Relaxed structures from a DFT study of Ti(NMe2)4 adsorbed on bare β-Ga2O3(010)

They can include metastable forms and reference structures, such as a clean host or a free molecule. Learned potentials proposed many of the starting structures, and made any amorphous part.

A slab (8 C, 48 Ga, 24 H, 4 N, 72 O and 1 Ti atoms), relaxed in r2SCAN+rVV10 with the first 40 atoms held:
157
Lattice="11.595 0 0 -2.9132 11.8541 0 0 0 32" pbc="T T F"
O 1.456 0.069 5.014
O 7.253 0.069 5.014
O 1.499 3.641 5.036
O 7.296 3.641 5.036
O 4.134 3.983 5
O 9.931 3.983 5
O -1.263 7.878 5.001
O 4.535 7.878 5.001
O 1.372 8.219 5.035
O 7.17 8.219 5.035
O 1.415 11.791 5.014
O 7.213 11.791 5.014
Ga 1.415 1.8 5.404
Ga 7.213 1.8 5.404
Ga -0.049 4.481 5.366
Ga 5.748 4.481 5.366
Ga 2.92 7.38 5.366
Ga 8.718 7.38 5.366
Ga 1.456 10.06 5.404
Ga 7.253 10.06 5.404
Ga 4.34 0.983 6.488
Ga 10.137 0.983 6.488
Ga 3.006 4.064 6.47
Ga 8.803 4.064 6.47
Ga -0.135 7.796 6.471
Ga 5.663 7.796 6.471
Ga -1.469 10.877 6.488
Ga 4.329 10.877 6.488
O 0.099 5.854 6.574
O 5.896 5.854 6.574
O 2.772 6.006 6.574
O 8.57 6.006 6.574
O 0.068 2.008 6.723
O 5.866 2.008 6.723
O 2.818 2.07 6.684
O 8.616 2.07 6.684
O 0.053 9.79 6.684
O 5.85 9.79 6.684
O 2.803 9.852 6.723
O 8.6 9.852 6.723
O 7.245 0.032 8.049
O 10.023 4.091 8.028
O 4.28 0.023 8.107
O 10.079 0.044 8.134
O 1.612 3.886 8.12
O 7.374 3.915 8.137
O 4.208 4.102 8.09
O -1.318 7.75 8.054
O 4.537 7.709 8.084
O 1.301 7.941 8.083
O -1.429 11.837 8.113
Ga 1.331 1.897 8.197
Ga 7.112 1.936 8.238
Ga 0.063 4.906 8.174
Ga 5.823 4.965 8.229
Ga 2.879 6.944 8.183
Ga 8.673 6.888 8.219
O 7.165 7.963 8.198
Ga 1.513 9.954 8.205
Ga 7.362 9.974 8.309
Ga 8.918 4.027 9.526
Ga -0.127 7.783 9.52
O 5.884 9.76 9.524
Ga 4.353 10.738 9.471
Ga 4.273 1.021 9.646
O 0.087 1.998 9.642
Ga 3.052 4.052 9.597
Ga 5.717 7.86 9.601
O 0.103 9.747 9.605
O 2.77 9.838 9.632
Ga 10.068 1.057 9.661
O 5.829 2.011 9.691
O 2.747 2.106 9.685
O 8.542 2.159 9.655
O 0.067 5.869 9.709
O 2.895 5.956 9.722
Ga -1.428 10.818 9.662
O 5.885 5.909 9.816
O 8.603 5.883 9.76
O 8.494 10.099 9.861
O 7.512 0.061 10.847
O -1.376 7.824 11.014
O 1.4 7.949 11.042
O 1.687 0.042 11.125
Ga 1.29 1.876 11.095
O 10.059 3.897 11.137
O 4.518 8.023 11.123
O 1.461 11.806 11.103
Ga 6.887 1.795 11.227
O 1.594 3.914 11.227
O 4.207 3.938 11.211
Ga 2.992 7.028 11.238
Ga 1.571 9.883 11.163
Ga -0.003 4.955 11.334
O 10.174 0.346 11.367
Ga 5.774 4.924 11.404
Ga 8.648 6.926 11.355
O 7.241 8.142 11.397
O 7.158 3.645 11.551
Ga 7.636 10.24 11.631
Ga -0.055 7.763 12.34
Ga 8.751 4.088 12.544
Ga 2.917 4.329 12.522
Ga 4.419 11.071 12.463
Ga 10.441 1.68 12.616
Ga 5.74 8.062 12.562
O 0.163 9.557 12.576
O 5.929 10.063 12.573
O 2.786 10.242 12.707
O 0.568 2.013 12.78
O 8.583 5.84 12.793
O 0.042 6.028 12.791
O 5.628 6.023 12.84
O 2.99 6.15 12.812
Ga -1.052 11.002 12.806
O 6.387 0.965 12.928
Ga 4.721 0.072 12.954
O 8.877 10.331 12.975
O 9.067 2.508 13.376
O 3.104 0.177 13.706
H 4.972 2.682 14.109
H 2.316 8.17 14.084
H 6.594 4.057 14.226
N 3.317 3.984 14.328
H 7.426 7.019 14.443
Ti 4.445 6.057 14.496
N 5.527 7.986 14.486
H 3.485 1.905 14.699
C 4.092 2.811 14.741
H 7.499 8.786 14.664
H 1.427 4.836 14.796
H 3.968 9.392 14.771
H 1.487 3.059 14.885
C 6.946 7.873 14.923
H 1.065 7.277 14.977
C 2.041 3.982 15.084
C 2.048 7.768 15.06
H 5.604 10.011 15.095
C 4.946 9.14 15.179
C 6.75 4.36 15.261
H 7.736 4.842 15.332
N 3.034 6.826 15.549
N 5.71 5.272 15.697
H 1.936 8.62 15.746
H 4.442 2.963 15.767
H 6.778 3.448 15.871
H 6.989 7.747 16.008
H 2.253 4.037 16.155
H 4.822 8.909 16.243
C 2.763 6.511 16.936
C 5.893 5.609 17.095
H 1.704 6.25 17.066
H 3.354 5.666 17.285
H 6.951 5.814 17.3
H 5.325 6.496 17.373
H 2.967 7.372 17.592
H 5.592 4.783 17.757

A slab (48 Ga and 72 O atoms), relaxed in r2SCAN+rVV10 with the first 40 atoms held:
120
Lattice="11.595 0 0 -2.9132 11.8541 0 0 0 25" pbc="T T F"
O 1.456 0.069 5.014
O 7.253 0.069 5.014
O 1.499 3.641 5.036
O 7.296 3.641 5.036
O 4.134 3.983 5
O 9.931 3.983 5
O -1.263 7.878 5.001
O 4.535 7.878 5.001
O 1.372 8.219 5.035
O 7.17 8.219 5.035
O 1.415 11.791 5.014
O 7.213 11.791 5.014
Ga 1.415 1.8 5.404
Ga 7.213 1.8 5.404
Ga -0.049 4.481 5.366
Ga 5.748 4.481 5.366
Ga 2.92 7.38 5.366
Ga 8.718 7.38 5.366
Ga 1.456 10.06 5.404
Ga 7.253 10.06 5.404
Ga 4.34 0.983 6.488
Ga 10.137 0.983 6.488
Ga 3.006 4.064 6.47
Ga 8.803 4.064 6.47
Ga -0.135 7.796 6.471
Ga 5.663 7.796 6.471
Ga -1.469 10.877 6.488
Ga 4.329 10.877 6.488
O 0.099 5.854 6.574
O 5.896 5.854 6.574
O 2.772 6.006 6.574
O 8.57 6.006 6.574
O 0.068 2.008 6.723
O 5.866 2.008 6.723
O 2.818 2.07 6.684
O 8.616 2.07 6.684
O 0.053 9.79 6.684
O 5.85 9.79 6.684
O 2.803 9.852 6.723
O 8.6 9.852 6.723
O 10.016 4.085 8.026
O 4.49 7.719 8.043
O -1.327 7.752 8.049
O 1.491 0.001 8.104
O 4.278 0.041 8.116
O 7.248 0.021 8.069
O 10.083 0.035 8.123
O 1.606 3.889 8.129
O 4.222 4.1 8.087
O 1.29 7.945 8.085
Ga 1.317 1.901 8.205
O 7.369 3.897 8.15
Ga 0.047 4.911 8.176
Ga 5.839 4.968 8.234
Ga 2.847 6.93 8.188
Ga 8.664 6.895 8.216
O 7.138 7.955 8.157
Ga 1.517 9.967 8.208
Ga 7.096 1.918 8.268
Ga 7.365 9.972 8.298
Ga 8.897 4.012 9.515
Ga -0.145 7.801 9.524
Ga 5.668 7.864 9.516
O 5.888 9.758 9.518
Ga 4.349 10.744 9.511
Ga 3.062 4.049 9.559
O 0.095 9.766 9.59
O 2.75 9.867 9.644
Ga 4.275 1.027 9.67
Ga 10.054 1.022 9.661
O 0.068 1.978 9.651
O 2.75 2.139 9.716
O 8.537 2.129 9.674
O 0.057 5.88 9.703
O 8.576 5.882 9.745
O 2.873 5.95 9.747
Ga -1.421 10.84 9.652
O 5.852 1.974 9.751
O 5.856 5.933 9.802
O 8.531 10.067 9.813
O 4.597 11.85 10.947
O -1.392 7.826 11.011
O 1.346 7.988 11.025
O 4.472 8.076 11.021
O 1.662 0.055 11.123
Ga 1.25 1.877 11.123
O 10.019 3.908 11.103
O 1.426 11.825 11.13
Ga 2.947 7.119 11.236
Ga 1.52 9.919 11.171
O 10.141 0.194 11.327
Ga 6.907 1.766 11.331
O 1.501 3.903 11.268
O 4.194 4.017 11.291
Ga -0.097 4.995 11.336
Ga 8.652 6.898 11.357
O 7.311 8.206 11.353
Ga 5.796 5.038 11.473
O 7.089 3.667 11.552
Ga 7.708 10.151 11.599
Ga 2.816 4.616 12.323
Ga -0.088 7.798 12.362
Ga 5.753 8.01 12.412
Ga 8.704 4.041 12.506
Ga 4.353 10.96 12.543
Ga 10.376 1.51 12.608
O 0.098 9.596 12.57
O 2.692 10.212 12.736
O 0.465 1.968 12.781
O 8.616 5.795 12.777
O 0.01 6.057 12.784
O 2.849 6.271 12.849
O 5.734 6.25 12.805
O 5.818 9.854 12.784
Ga -1.078 11.065 12.841
Ga 4.681 0.082 13
O 6.356 0.915 12.989
O 8.849 10.384 12.994
O 8.892 2.333 13.131
O 3.059 0.287 13.706
